Relaxed point defects in TeSe3O (P1)

Each is one defect in a periodic cell, named by the atoms that it adds and removes. Nearby atoms may have rearranged, and its site needn't be the most stable one. Unless it was free, the lattice is the bulk crystal's, which may come from another functional.

One Te vacancy (O10Se30Te9, charge -2), loosely relaxed in r2SCAN+rVV10:
49
Lattice="9.1603 -6.2451 -0.0808 5.6068 2.0391 -9.6838 6.6894 4.0625 9.5556" pbc="T T T"
Se 11.974 -2.295 -9.29
Se 8.894 1.199 -7.269
Se 13.25 -4.537 -7.175
Se 10.293 -1.421 -6.496
Se 14.46 -1.382 -6.359
Se 11.111 -3.88 -6.123
Se 14.754 -3.675 -5.681
Se 13 -0.71 -4.6
Se 9.051 -1.173 -4.543
Se 14.42 0.215 -2.954
Se 5.88 0.014 -2.864
Se 10.2 0.102 -2.944
Te 6.024 -2.43 -1.505
Te 10.011 3.474 -1.462
Te 14.861 -2.859 -1.368
O 16.713 -2.395 -1.363
O 11.88 3.721 -1.383
Te 10.568 -2.876 -1.199
O 12.398 -2.378 -1.09
O 7.896 -2.09 -1.105
Te 17.293 -0.186 -0.622
Te 8.561 -0.208 -0.408
Te 12.989 -0.17 -0.449
O 18.844 -1.371 -0.207
Te 3.753 -0.442 -0.192
O 14.561 -1.34 -0.136
O 14.126 4.777 -0.097
O 5.589 -1.333 0.044
O 10.129 -1.325 -0.029
Se 14.448 1.775 0.297
Se 10.429 -4.55 0.52
Se 10.208 1.762 0.451
Se 5.835 1.785 0.564
Se 16.372 -0.842 1.923
Se 7.692 -0.76 2.118
Se 12.116 -0.707 2.096
Se 13.031 -3.523 3.236
Se 8.37 2.633 3.22
Se 12.502 2.792 3.212
Se 13.36 0.605 3.543
Se 9.058 0.406 3.593
Se 4.667 0.514 3.734
Se 11.61 -2.898 5.033
Se 6.863 3.222 4.961
Se 11.103 3.245 5.057
Se 13.16 -2.059 6.651
Se 8.102 4.094 6.741
Te 8.32 1.632 8.036
O 10.405 1.978 8.155

One Te vacancy (O10Se30Te9, charge -4), loosely relaxed in r2SCAN+rVV10:
49
Lattice="9.1603 -6.2451 -0.0808 5.6068 2.0391 -9.6838 6.6894 4.0625 9.5556" pbc="T T T"
Se 11.889 -2.349 -9.172
Se 9.09 1.33 -7.469
Se 4.727 1.33 -7.412
Se 10.199 -1.506 -6.429
Se 14.559 -1.539 -6.331
Se 10.867 -3.765 -6.033
Se 6.048 2.456 -5.872
Se 8.739 -0.923 -4.625
Se 13.051 -0.794 -4.623
Se 14.396 0.316 -3.02
Se 10.135 -0.058 -2.94
Se 5.887 0.007 -2.923
Te 10.387 -2.55 -1.469
Te 14.179 3.494 -1.491
Te 9.73 3.693 -1.485
Te 6.198 -2.765 -1.377
O 16.812 -2.355 -1.36
O 8.048 -2.365 -1.306
O 12.285 -2.234 -1.279
O 11.661 4.031 -1.042
Te 13.057 -0.429 -0.551
Te 16.704 -0.629 -0.45
Te 4.465 0.016 -0.256
O 14.629 -1.379 -0.156
O 18.64 -1.273 -0.111
Te 8.459 -0.033 -0.134
O 13.884 4.897 -0.119
O 5.871 -1.368 -0.023
O 10.089 -1.281 -0.029
Se 10.723 -4.375 0.449
Se 6.015 1.796 0.399
Se 14.328 1.843 0.45
Se 9.991 1.86 0.549
Se 11.994 -0.822 2.046
Se 16.083 -0.86 2.121
Se 7.841 -0.849 2.368
Se 13.151 -3.542 3.194
Se 12.524 2.595 3.217
Se 8.173 2.716 3.327
Se 13.221 0.359 3.647
Se 4.774 0.491 3.714
Se 9.092 0.547 3.735
Se 11.733 -2.952 5.005
Se 11.106 3.195 5.025
Se 6.697 3.302 5.109
Se 13.156 -2.127 6.688
Se 8.147 4.2 6.741
O 10.406 1.765 8.178
Te 6.623 3.933 9.324

One Te vacancy (O10Se30Te9, charge -3, atomic moments summing to 0.6 μB), loosely relaxed in r2SCAN+rVV10:
49
Lattice="9.1603 -6.2451 -0.0808 5.6068 2.0391 -9.6838 6.6894 4.0625 9.5556" pbc="T T T"
Se 11.992 -2.265 -9.129
Se 4.954 1.455 -7.357
Se 8.837 1.256 -7.345
Se 10.183 -1.462 -6.285
Se 14.375 -1.379 -6.34
Se 11.04 -3.67 -5.95
Se 15.025 -3.638 -5.723
Se 8.707 -0.837 -4.534
Se 12.981 -0.758 -4.539
Se 5.789 -0.038 -2.888
Se 14.457 0.124 -2.919
Se 10.053 0.228 -2.896
Te 13.91 3.651 -1.647
Te 6.016 -2.459 -1.484
Te 9.95 3.546 -1.536
O 11.838 3.649 -1.508
Te 14.855 -2.793 -1.384
Te 10.55 -2.823 -1.285
O 16.704 -2.402 -1.281
O 12.379 -2.327 -1.204
O 7.881 -2.1 -1.166
Te 8.556 -0.158 -0.433
Te 12.962 -0.158 -0.373
Te 17.325 -0.162 -0.335
O 18.883 -1.388 -0.164
Te 3.755 -0.407 -0.218
O 10.105 -1.319 -0.066
O 14.528 -1.345 -0.087
O 14.053 4.8 -0.14
O 5.601 -1.302 0.015
Se 10.434 -4.505 0.424
Se 10.182 1.762 0.417
Se 14.423 1.78 0.375
Se 5.739 1.778 0.536
Se 7.657 -0.754 2.089
Se 12.06 -0.758 2.128
Se 16.417 -0.797 2.117
Se 13.07 -3.546 3.157
Se 8.378 2.622 3.161
Se 12.535 2.723 3.182
Se 9.027 0.384 3.588
Se 13.322 0.482 3.627
Se 4.678 0.481 3.659
Se 6.854 3.207 4.897
Se 11.726 -2.943 5.026
Se 11.054 3.217 4.973
Se 13.261 -2.176 6.634
Se 8.142 4.011 6.665
O 10.378 1.926 8.213

One Se vacancy (O10Se29Te10, charge +2), loosely relaxed in r2SCAN+rVV10:
49
Lattice="9.1603 -6.2451 -0.0808 5.6068 2.0391 -9.6838 6.6894 4.0625 9.5556" pbc="T T T"
Se 11.923 -2.345 -8.934
Se 4.971 1.188 -7.51
Se 8.799 1.194 -7.313
Se 10.009 -1.552 -6.334
Se 6.73 2.083 -6.349
Se 10.929 -3.734 -6.032
Se 10.15 2.356 -5.814
Se 12.567 -0.763 -4.519
Se 8.828 -1.019 -4.399
Se 10.698 -0.122 -3.115
Se 14.283 -0.09 -3.102
Se 5.623 0.336 -2.854
Te 14.575 -2.495 -1.616
Te 9.787 3.709 -1.612
Te 10.534 -2.697 -1.432
O 16.479 -2.073 -1.333
O 11.621 4.037 -1.349
Te 6.237 -2.788 -1.226
O 12.388 -2.467 -1.21
O 8.029 -2.307 -1.118
Te 4.358 -0.056 -0.598
Te 16.948 -0.236 -0.338
O 18.616 -1.306 -0.201
O 13.747 4.952 -0.217
O 10.265 -1.281 -0.112
O 14.389 -1.248 -0.103
Te 8.663 -0.078 -0.08
Te 12.843 0.048 -0.111
O 5.73 -1.331 0.009
Se 5.922 1.799 0.354
Se 10.197 1.829 0.51
Se 14.366 1.956 0.462
Se 10.556 -4.317 0.596
Se 16.218 -0.879 2.12
Se 7.832 -0.848 2.324
Se 12.091 -0.805 2.286
Se 13.253 -3.7 3.122
Se 8.259 2.605 3.242
Se 12.773 2.538 3.596
Se 13.405 0.295 3.842
Se 9.09 0.441 3.752
Se 11.704 -3.068 4.802
Se 6.732 3.244 4.939
Se 11.026 3.299 5.01
Se 13.035 -2.241 6.531
Se 8.176 4.109 6.617
Te 8.475 1.685 7.983
O 10.329 1.98 8.209
Te 15.74 -2.119 9.23

One Se vacancy (O10Se29Te10, charge -2), loosely relaxed in r2SCAN+rVV10:
49
Lattice="9.1603 -6.2451 -0.0808 5.6068 2.0391 -9.6838 6.6894 4.0625 9.5556" pbc="T T T"
Se 12.117 -2.411 -9.255
Se 9.112 1.333 -7.476
Se 14.463 -1.59 -6.484
Se 10.32 -1.453 -6.421
Se 10.983 -3.692 -5.988
Se 6.137 2.471 -5.972
Se 13.073 -0.919 -4.66
Se 8.885 -0.788 -4.664
Se 10.347 -0.052 -2.957
Se 14.551 -0.086 -3.044
Se 5.842 -0.015 -2.974
Te 6.151 -2.461 -1.791
Te 10.448 -2.573 -1.662
Te 14.626 -2.439 -1.603
Te 9.799 3.526 -1.578
O 12.28 -2.473 -1.402
O 7.98 -2.121 -1.42
O 11.636 3.822 -1.406
O 16.501 -2.218 -1.296
Te 17.151 -0.175 -0.324
Te 8.565 -0.13 -0.28
O 18.657 -1.467 -0.164
Te 4.343 -0.018 -0.218
O 13.774 4.867 -0.173
O 10.088 -1.376 -0.128
O 14.338 -1.302 -0.065
O 5.872 -1.21 -0.115
Te 12.752 0 0.133
Se 10.546 -4.369 0.45
Se 5.818 1.911 0.503
Se 14.345 1.907 0.466
Se 10.111 1.748 0.567
Se 16.262 -0.776 2.136
Se 7.711 -0.802 2.153
Se 11.522 5.212 2.191
Se 13.02 -3.422 3.161
Se 8.419 2.579 3.206
Se 9.172 0.328 3.547
Se 4.738 0.673 3.606
Se 12.622 2.174 3.615
Se 6.91 3.155 4.942
Se 11.024 3.345 4.911
Se 11.532 -3.038 4.951
Se 13.081 0.428 5.117
Se 13.101 -2.387 6.607
Se 8.221 4.085 6.644
Te 8.528 1.563 8.069
O 10.364 1.894 8.303
Te 15.724 -2.213 9.342

One Se vacancy (O10Se29Te10, charge -4), loosely relaxed in r2SCAN+rVV10:
49
Lattice="9.1603 -6.2451 -0.0808 5.6068 2.0391 -9.6838 6.6894 4.0625 9.5556" pbc="T T T"
Se 12.075 -2.241 -9.132
Se 5.044 1.137 -7.483
Se 10.367 -1.483 -6.413
Se 7.459 1.794 -6.174
Se 11.066 -3.732 -6.147
Se 15.169 -2.592 -5.655
Se 9.635 2.425 -5.235
Se 12.886 -0.461 -4.781
Se 8.842 -1.034 -4.657
Se 6.143 -0.087 -3.055
Se 14.387 0.083 -3.072
Se 10.096 -0.12 -2.91
Te 14.746 -2.569 -1.825
O 16.574 -2.26 -1.748
Te 9.897 3.762 -1.734
Te 6.135 -2.383 -1.554
Te 10.362 -2.514 -1.519
O 12.235 -2.194 -1.337
O 11.735 3.977 -1.322
O 7.984 -2.174 -1.169
Te 17.33 0.035 -0.549
Te 12.87 -0.11 -0.418
O 14.461 -1.29 -0.335
O 13.985 4.784 -0.259
O 18.583 -1.448 -0.208
O 5.681 -1.282 -0.047
O 10.093 -1.312 -0.008
Te 8.507 -0.036 -0.004
Te 4.136 0.15 0.077
Se 14.384 1.814 0.35
Se 10.093 1.886 0.405
Se 5.783 2.009 0.422
Se 10.839 -4.375 0.534
Se 16.357 -0.755 1.933
Se 12.061 -0.893 2.078
Se 7.976 -1.112 2.705
Se 12.724 2.502 3.065
Se 8.153 2.601 3.218
Se 13.02 -3.718 3.359
Se 13.371 0.252 3.624
Se 9.126 0.55 3.862
Se 11.243 -3.08 4.811
Se 11.339 3.219 4.857
Se 6.761 3.306 5.048
Se 8.391 3.998 6.594
Se 13.328 -2.012 6.798
Te 8.588 1.502 7.882
O 10.437 1.523 7.862
Te 6.777 3.936 9.464

One Se vacancy (O10Se29Te10, charge +1, atomic moments summing to 0.6 μB), loosely relaxed in r2SCAN+rVV10:
49
Lattice="9.1603 -6.2451 -0.0808 5.6068 2.0391 -9.6838 6.6894 4.0625 9.5556" pbc="T T T"
Se 11.937 -2.322 -9.106
Se 9.046 1.353 -7.38
Se 4.837 1.354 -7.245
Se 10.093 -1.493 -6.473
Se 10.891 -3.698 -6.002
Se 15.271 -3.653 -5.98
Se 8.742 -0.867 -4.643
Se 12.476 -0.803 -4.533
Se 10.567 -0.163 -3.165
Se 14.235 -0.226 -3.116
Se 5.905 -0.071 -2.844
Te 14.665 -2.633 -1.647
Te 9.794 3.703 -1.641
Te 10.451 -2.709 -1.457
Te 6.153 -2.519 -1.506
O 16.498 -2.226 -1.513
O 11.628 4.004 -1.325
O 12.289 -2.434 -1.244
O 7.992 -2.279 -1.249
Te 17.053 -0.128 -0.29
O 14.4 -1.369 -0.157
O 18.598 -1.38 -0.187
O 10.185 -1.276 -0.154
Te 12.866 -0.106 -0.248
Te 4.299 -0.05 -0.16
Te 8.581 -0.094 -0.072
O 13.737 4.901 -0.097
O 5.8 -1.327 0.02
Se 14.38 1.795 0.433
Se 5.893 1.835 0.533
Se 10.144 1.802 0.473
Se 10.543 -4.315 0.642
Se 16.269 -0.9 2.126
Se 12.015 -0.786 2.171
Se 7.861 -0.925 2.364
Se 13.229 -3.574 3.156
Se 8.333 2.599 3.28
Se 12.757 2.571 3.338
Se 13.391 0.324 3.658
Se 4.868 0.487 3.701
Se 9.124 0.405 3.765
Se 11.686 -3.078 4.874
Se 6.849 3.248 5.01
Se 11.184 3.168 5.023
Se 13.057 -2.205 6.573
Se 8.316 4.058 6.667
Te 8.496 1.663 8.079
O 10.332 1.913 8.415
Te 15.736 -2.142 9.345

One Se vacancy (O10Se29Te10, charge -1, atomic moments summing to 0.6 μB), loosely relaxed in r2SCAN+rVV10:
49
Lattice="9.1603 -6.2451 -0.0808 5.6068 2.0391 -9.6838 6.6894 4.0625 9.5556" pbc="T T T"
Se 12.024 -2.328 -9.181
Se 9.107 1.354 -7.459
Se 14.518 -1.587 -6.473
Se 10.31 -1.457 -6.419
Se 10.962 -3.696 -5.992
Se 6.119 2.447 -5.972
Se 13.095 -0.928 -4.682
Se 8.862 -0.878 -4.624
Se 14.561 -0.072 -3.06
Se 5.854 -0.109 -2.995
Se 10.32 -0.082 -2.961
Te 10.463 -2.615 -1.641
Te 6.112 -2.511 -1.59
Te 14.627 -2.405 -1.627
Te 9.788 3.634 -1.557
O 12.305 -2.51 -1.511
O 7.955 -2.18 -1.315
O 16.501 -2.162 -1.253
O 11.632 3.919 -1.333
Te 8.602 -0.141 -0.275
Te 17.082 -0.139 -0.301
Te 4.309 0.013 -0.212
O 13.815 4.848 -0.184
O 10.127 -1.386 -0.119
O 18.644 -1.373 -0.147
O 5.81 -1.275 -0.068
O 14.297 -1.318 -0.065
Te 12.728 0.01 0.11
Se 10.643 -4.385 0.452
Se 5.83 1.871 0.461
Se 14.319 1.901 0.475
Se 10.115 1.783 0.554
Se 7.712 -0.83 2.142
Se 16.226 -0.771 2.138
Se 11.498 5.259 2.142
Se 13.088 -3.412 3.157
Se 8.339 2.583 3.219
Se 12.441 2.041 3.487
Se 9.087 0.342 3.584
Se 4.762 0.666 3.611
Se 13.496 0.518 4.764
Se 11.597 -2.941 4.917
Se 6.862 3.19 4.974
Se 10.956 3.219 5.009
Se 13.104 -2.261 6.624
Se 8.234 4.085 6.661
Te 8.542 1.517 8.059
O 10.378 1.828 8.281
Te 6.64 4.013 9.38

One Se vacancy (O10Se29Te10, charge -3, atomic moments summing to 0.6 μB), loosely relaxed in r2SCAN+rVV10:
49
Lattice="9.1603 -6.2451 -0.0808 5.6068 2.0391 -9.6838 6.6894 4.0625 9.5556" pbc="T T T"
Se 12.093 -2.257 -9.15
Se 5.037 1.189 -7.475
Se 10.356 -1.451 -6.438
Se 11.058 -3.686 -6.102
Se 7.347 1.865 -6.125
Se 15.252 -2.334 -6.047
Se 9.594 2.486 -5.208
Se 8.828 -0.935 -4.701
Se 12.986 -0.628 -4.746
Se 6.133 -0.088 -3.051
Se 14.405 0.037 -3.031
Se 10.141 -0.083 -2.944
Te 14.742 -2.613 -1.724
O 16.572 -2.296 -1.654
Te 9.869 3.726 -1.703
Te 10.38 -2.505 -1.57
Te 6.135 -2.391 -1.563
O 12.245 -2.194 -1.353
O 11.713 3.954 -1.33
O 7.993 -2.174 -1.193
Te 17.312 0.003 -0.493
Te 12.876 -0.112 -0.392
O 14.448 -1.322 -0.266
O 18.616 -1.444 -0.188
O 13.959 4.759 -0.249
O 5.703 -1.293 -0.044
O 10.108 -1.323 -0.041
Te 8.514 -0.079 -0.02
Te 4.125 0.098 0.081
Se 10.842 -4.396 0.45
Se 14.395 1.795 0.359
Se 10.074 1.85 0.454
Se 5.756 1.964 0.49
Se 16.385 -0.773 1.988
Se 12.055 -0.861 2.086
Se 7.938 -1.081 2.613
Se 12.708 2.529 3.068
Se 8.197 2.576 3.23
Se 13.035 -3.662 3.409
Se 13.385 0.29 3.601
Se 9.146 0.495 3.835
Se 11.246 -2.968 4.836
Se 11.318 3.219 4.87
Se 6.791 3.268 5.041
Se 8.391 3.979 6.608
Se 13.235 -2.089 6.756
Te 8.594 1.493 7.888
O 10.441 1.529 7.897
Te 6.761 3.916 9.434

One O vacancy (O9Se30Te10, charge +2), loosely relaxed in r2SCAN+rVV10:
49
Lattice="9.1603 -6.2451 -0.0808 5.6068 2.0391 -9.6838 6.6894 4.0625 9.5556" pbc="T T T"
Se 11.965 -2.278 -9.078
Se 4.689 1.348 -7.513
Se 8.941 1.414 -7.463
Se 14.694 -1.429 -6.714
Se 10.197 -1.386 -6.26
Se 6.113 2.505 -6.169
Se 10.926 -3.618 -5.899
Se 13.424 -1.408 -4.719
Se 8.695 -0.897 -4.513
Se 14.668 -0.27 -3.12
Se 5.896 -0.102 -2.848
Se 10.089 0.017 -2.847
Te 15.085 -2.706 -1.65
Te 6.14 -2.563 -1.497
Te 10.323 -2.463 -1.515
Te 14.177 3.48 -1.489
Te 9.699 3.692 -1.501
O 7.978 -2.336 -1.25
O 12.19 -2.143 -1.165
O 11.544 3.989 -1.224
Te 12.882 -0.351 -0.423
Te 4.336 -0.01 -0.289
O 14.52 -1.418 -0.188
Te 16.971 0.058 -0.17
O 18.374 -1.426 -0.076
Te 8.521 -0.021 -0.088
O 13.728 4.798 -0.102
O 5.788 -1.324 0.006
O 9.999 -1.354 0.062
Se 10.718 -4.412 0.341
Se 14.494 1.758 0.465
Se 5.988 1.851 0.486
Se 10.06 1.863 0.548
Se 12.001 -0.784 2.096
Se 16.249 -0.764 2.244
Se 7.726 -0.767 2.379
Se 13.231 -3.52 3.143
Se 12.487 2.658 3.25
Se 8.263 2.665 3.357
Se 13.253 0.436 3.613
Se 4.702 0.479 3.687
Se 9.053 0.476 3.822
Se 11.735 -3.089 4.936
Se 11.059 3.207 5.045
Se 6.705 3.272 5.044
Se 13.062 -2.202 6.663
Se 8.147 4.114 6.755
O 10.38 1.913 8.283
Te 15.807 -2.232 9.063

One O vacancy (O9Se30Te10, charge -2), loosely relaxed in r2SCAN+rVV10:
49
Lattice="9.1603 -6.2451 -0.0808 5.6068 2.0391 -9.6838 6.6894 4.0625 9.5556" pbc="T T T"
Se 11.986 -2.309 -9.143
Se 9.062 1.256 -7.358
Se 4.782 1.353 -7.358
Se 14.436 -1.417 -6.452
Se 10.255 -1.498 -6.376
Se 15.239 -3.619 -5.996
Se 10.947 -3.727 -5.918
Se 12.987 -0.871 -4.647
Se 8.811 -0.834 -4.611
Se 14.484 -0.126 -2.964
Se 5.937 -0.083 -2.875
Se 10.302 -0.099 -2.947
Te 14.761 -2.678 -1.55
Te 6.169 -2.568 -1.523
Te 10.599 -2.598 -1.521
Te 9.823 3.59 -1.519
O 12.565 -2.298 -1.358
O 11.681 3.937 -1.388
O 8.002 -2.339 -1.315
O 16.62 -2.318 -1.172
Te 12.857 -0.224 -0.398
Te 17.138 -0.163 -0.326
O 18.741 -1.312 -0.16
Te 4.238 -0.101 -0.158
Te 8.684 -0.073 -0.208
O 14.495 -1.332 -0.113
O 13.796 4.75 -0.12
O 5.783 -1.348 -0.006
Se 14.314 1.72 0.414
Se 10.761 -4.455 0.52
Se 10.141 1.915 0.47
Se 5.55 1.927 0.662
Se 11.846 -0.819 2.026
Se 16.293 -0.806 2.131
Se 7.572 -0.637 2.166
Se 12.579 2.577 3.213
Se 13.006 -3.539 3.26
Se 8.274 2.67 3.257
Se 13.169 0.312 3.577
Se 8.96 0.437 3.683
Se 4.709 0.537 3.775
Se 6.779 3.236 5.015
Se 11.137 3.219 4.998
Se 11.556 -2.935 5.05
Se 13.049 -2.126 6.679
Se 8.246 3.972 6.703
Te 8.491 1.508 8.038
O 10.334 1.779 8.291
Te 6.701 4.032 9.421

One O vacancy (O9Se30Te10, charge -4), loosely relaxed in r2SCAN+rVV10:
49
Lattice="9.1603 -6.2451 -0.0808 5.6068 2.0391 -9.6838 6.6894 4.0625 9.5556" pbc="T T T"
O 7.252 0.923 -9.654
Se 11.824 -2.45 -9.199
Se 4.691 1.327 -7.4
Se 8.948 1.315 -7.285
Se 10.125 -1.523 -6.401
Se 14.433 -1.49 -6.291
Se 15.043 -3.744 -5.861
Se 8.638 -0.984 -4.599
Se 12.884 -0.717 -4.627
Se 14.187 0.408 -3.003
Se 5.992 -0.093 -2.882
Se 10.033 -0.09 -2.917
Te 7.097 3.27 -2.017
Te 9.923 3.562 -1.717
Te 10.302 -2.581 -1.455
Te 14.168 3.567 -1.474
Te 6.123 -2.713 -1.379
O 12.193 -2.21 -1.31
O 7.989 -2.396 -1.232
O 11.781 4.099 -0.977
Te 16.749 -0.572 -0.561
Te 12.935 -0.419 -0.552
O 18.572 -1.446 -0.32
O 14.495 -1.34 -0.159
Te 8.497 -0.007 -0.09
O 10.022 -1.309 0.005
Te 4.396 -0.014 -0.049
O 5.854 -1.382 0.057
Se 14.284 1.859 0.401
Se 10.72 -4.325 0.509
Se 10.115 1.826 0.468
Se 5.837 1.768 0.741
Se 16.043 -0.84 1.99
Se 11.934 -0.827 2.072
Se 7.858 -0.763 2.425
Se 13.196 -3.487 3.125
Se 12.526 2.602 3.214
Se 8.234 2.764 3.324
Se 17.466 0.266 3.475
Se 13.229 0.368 3.618
Se 4.675 0.508 3.826
Se 9.16 0.614 3.759
Se 11.77 -2.83 4.904
Se 11.153 3.204 5.07
Se 6.739 3.353 5.091
Se 13.232 -2.17 6.593
Se 8.139 4.293 6.748
O 10.415 1.817 8.229
Te 6.643 3.976 9.364

One O vacancy (O9Se30Te10, charge -1, atomic moments summing to 0.6 μB), loosely relaxed in r2SCAN+rVV10:
49
Lattice="9.1603 -6.2451 -0.0808 5.6068 2.0391 -9.6838 6.6894 4.0625 9.5556" pbc="T T T"
Se 11.984 -2.329 -9.166
Se 4.769 1.339 -7.371
Se 9.066 1.269 -7.398
Se 10.246 -1.504 -6.396
Se 14.473 -1.45 -6.433
Se 15.249 -3.661 -6.006
Se 10.935 -3.728 -5.939
Se 12.987 -0.91 -4.657
Se 8.813 -0.844 -4.616
Se 10.345 -0.087 -3.001
Se 14.445 -0.134 -2.96
Se 5.912 -0.073 -2.89
Te 6.136 -2.553 -1.557
Te 10.506 -2.578 -1.647
Te 14.678 -2.622 -1.549
Te 9.82 3.566 -1.52
O 7.977 -2.367 -1.367
O 11.664 3.916 -1.364
O 16.53 -2.319 -1.258
O 12.358 -2.232 -1.207
Te 17.124 -0.166 -0.32
Te 12.842 -0.115 -0.282
Te 8.847 -0.204 -0.168
Te 4.276 -0.08 -0.166
O 18.674 -1.392 -0.135
O 14.408 -1.323 -0.081
O 13.781 4.801 -0.12
O 5.813 -1.336 -0.034
Se 10.698 -4.387 0.45
Se 14.374 1.779 0.455
Se 10.183 1.87 0.523
Se 5.692 1.881 0.607
Se 11.898 -0.796 2.128
Se 16.265 -0.808 2.129
Se 7.687 -0.689 2.194
Se 13.06 -3.55 3.235
Se 12.6 2.605 3.233
Se 8.275 2.667 3.246
Se 13.232 0.368 3.645
Se 4.741 0.515 3.737
Se 8.98 0.453 3.743
Se 11.594 -2.973 5.021
Se 6.774 3.246 4.994
Se 11.122 3.243 4.988
Se 13.089 -2.222 6.678
Se 8.233 3.977 6.692
Te 8.496 1.542 8.054
O 10.335 1.82 8.311
Te 15.822 -2.198 9.34

One O vacancy (O9Se30Te10, charge -3, atomic moments summing to 0.6 μB), loosely relaxed in r2SCAN+rVV10:
49
Lattice="9.1603 -6.2451 -0.0808 5.6068 2.0391 -9.6838 6.6894 4.0625 9.5556" pbc="T T T"
Se 11.842 -2.443 -9.2
Se 4.728 1.328 -7.395
Se 9.047 1.357 -7.384
Se 10.2 -1.48 -6.407
Se 14.464 -1.513 -6.285
Se 5.994 2.486 -5.824
Se 8.697 -0.925 -4.637
Se 12.937 -0.743 -4.603
Se 14.244 0.346 -2.957
Se 5.962 -0.148 -2.921
Se 10.076 -0.07 -2.921
Te 7.001 3.251 -1.893
Te 9.91 3.539 -1.571
Te 6.119 -2.692 -1.476
Te 10.345 -2.56 -1.507
Te 14.155 3.569 -1.505
O 7.972 -2.407 -1.261
O 12.222 -2.216 -1.302
O 11.741 4.05 -0.97
Te 12.961 -0.428 -0.499
Te 16.835 -0.406 -0.454
O 18.547 -1.467 -0.191
Te 4.395 -0.023 -0.189
Te 8.477 -0.046 -0.111
O 13.921 4.965 -0.114
O 5.835 -1.387 -0.016
O 10.026 -1.325 -0.027
O 14.488 -1.343 -0.021
Se 14.384 1.849 0.368
Se 10.711 -4.329 0.486
Se 5.969 1.804 0.507
Se 10.078 1.795 0.516
Se 16.038 -0.756 2.034
Se 11.841 -0.822 2.096
Se 7.809 -0.795 2.391
Se 13.087 -3.461 3.17
Se 12.548 2.556 3.213
Se 8.156 2.785 3.323
Se 17.506 0.308 3.504
Se 13.171 0.312 3.653
Se 4.748 0.569 3.739
Se 9.053 0.621 3.737
Se 11.689 -2.954 5.019
Se 11.119 3.187 5.008
Se 6.67 3.369 5.094
Se 13.147 -2.195 6.698
Se 8.116 4.265 6.733
O 10.399 1.885 8.21
Te 6.659 4.01 9.376

One interstitial Te atom (O10Se30Te11, charge +2), relaxed in r2SCAN+rVV10:
51
Lattice="9.1603 -6.2451 -0.0808 5.6068 2.0391 -9.6838 6.6894 4.0625 9.5556" pbc="T T T"
Se 11.941 -2.342 -9.03
Se 9.23 1.16 -7.357
Se 4.901 1.464 -7.428
Se 15.721 -3.335 -6.709
Se 10.268 -1.622 -6.287
Se 10.937 -3.865 -5.935
Se 13.19 -0.993 -4.751
Se 8.671 -1.089 -4.646
Te 7.152 2.185 -3.901
Se 5.795 0.101 -3.056
Se 14.585 -0.209 -3.03
Se 9.973 -0.134 -2.934
Te 14.739 -2.595 -1.663
Te 10.352 -2.453 -1.522
Te 14.241 3.412 -1.493
Te 6.182 -2.801 -1.367
Te 9.767 3.662 -1.436
O 8.011 -2.42 -1.271
O 12.202 -2.108 -1.211
O 16.554 -2.258 -1.128
O 11.638 3.952 -1.144
O 5.92 -1.272 -0.173
Te 12.824 -0.165 -0.242
Te 16.986 -0.204 -0.22
O 14.394 -1.31 -0.102
O 18.636 -1.319 -0.056
Te 4.323 -0.081 -0.097
Te 8.47 -0.02 -0.15
O 13.847 4.746 -0.096
O 10.011 -1.299 0.017
Se 10.766 -4.462 0.451
Se 5.901 1.774 0.553
Se 14.441 1.755 0.562
Se 9.979 1.865 0.589
Se 16.15 -0.872 2.19
Se 11.904 -0.778 2.179
Se 7.661 -0.692 2.338
Se 8.874 -3.091 2.979
Se 12.474 2.699 3.135
Se 13.174 -3.597 3.219
Se 8.168 2.695 3.369
Se 13.162 0.476 3.667
Se 4.841 0.471 3.772
Se 9.004 0.515 3.799
Se 10.991 3.384 4.831
Se 11.698 -2.985 5
Se 6.677 3.246 5.127
Se 13.089 -2.19 6.718
Se 8.217 3.976 6.785
O 10.46 1.733 8.335
Te 6.698 3.885 9.235

One interstitial Te atom (O10Se30Te11, charge +4), loosely relaxed in r2SCAN+rVV10:
51
Lattice="9.1603 -6.2451 -0.0808 5.6068 2.0391 -9.6838 6.6894 4.0625 9.5556" pbc="T T T"
Se 11.936 -2.34 -9.022
Se 8.973 1.302 -7.498
Se 4.747 1.408 -7.335
Se 10.343 -1.373 -6.781
Se 10.807 -3.586 -5.977
Se 15.045 -3.572 -5.862
Se 13.059 -0.822 -4.791
Se 9.001 -1.266 -4.719
Te 7.606 1.274 -4.365
Se 10.331 -0.318 -3.055
Se 14.476 -0.198 -3.06
Se 5.77 -0.002 -3.05
Te 14.642 -2.559 -1.602
Te 10.567 -2.882 -1.465
Te 9.876 3.702 -1.519
Te 6.186 -2.764 -1.366
O 12.393 -2.479 -1.437
O 8.028 -2.406 -1.286
O 16.53 -2.195 -1.23
O 11.703 4.047 -1.2
Te 8.706 -0.219 -0.459
Te 16.992 -0.295 -0.321
Te 12.811 -0.042 -0.161
O 10.206 -1.456 -0.13
O 18.635 -1.379 -0.07
O 5.923 -1.28 -0.113
O 14.374 -1.329 -0.119
Te 4.369 -0.052 -0.142
O 13.863 4.817 -0.081
Se 10.179 1.705 0.376
Se 14.328 1.812 0.543
Se 10.841 -4.437 0.606
Se 5.951 1.755 0.594
Se 12.006 -0.834 2.243
Se 16.157 -0.795 2.188
Se 7.735 -0.665 2.21
Se 8.733 -2.752 2.897
Se 12.451 2.652 3.143
Se 13.221 -3.608 3.278
Se 8.257 2.768 3.259
Se 13.209 0.481 3.713
Se 9.076 0.602 3.678
Se 4.707 0.359 3.753
Se 10.912 3.323 4.814
Se 11.707 -3.045 4.999
Se 6.819 3.316 5.078
Se 13.053 -2.147 6.707
Se 8.339 4.024 6.741
Te 8.605 1.549 8.095
O 10.435 1.809 8.392
Te 6.736 4.011 9.412
